Relaxed crystal structures

Ti2TaC3 (C2/c), relaxed in r2SCAN:
{"group": "C2/c", "cell": {"a": 5.358, "b": 9.285, "c": 5.362, "beta": 109.44}, "sites": [["Ti", "4e", 0, 0.083, 0.25], ["Ti", "4e", 0, 0.7513, 0.25], ["Ta", "4e", 0, 0.4153, 0.25], ["C", "8f", 0.2476, 0.0841, -0.0005], ["C", "4d", 0.25, 0.25, 0.5]]}

Ti2TaC2 (C2/c), relaxed in LDA:
{"group": "C2/c", "cell": {"a": 5.257, "b": 9.091, "c": 5.272, "beta": 108.8}, "sites": [["Ti", "4e", 0, 0.0698, 0.25], ["Ti", "4e", 0, 0.7517, 0.25], ["Ta", "4e", 0, 0.4288, 0.25], ["C", "8f", 0.2474, 0.0856, 0.0017]]}
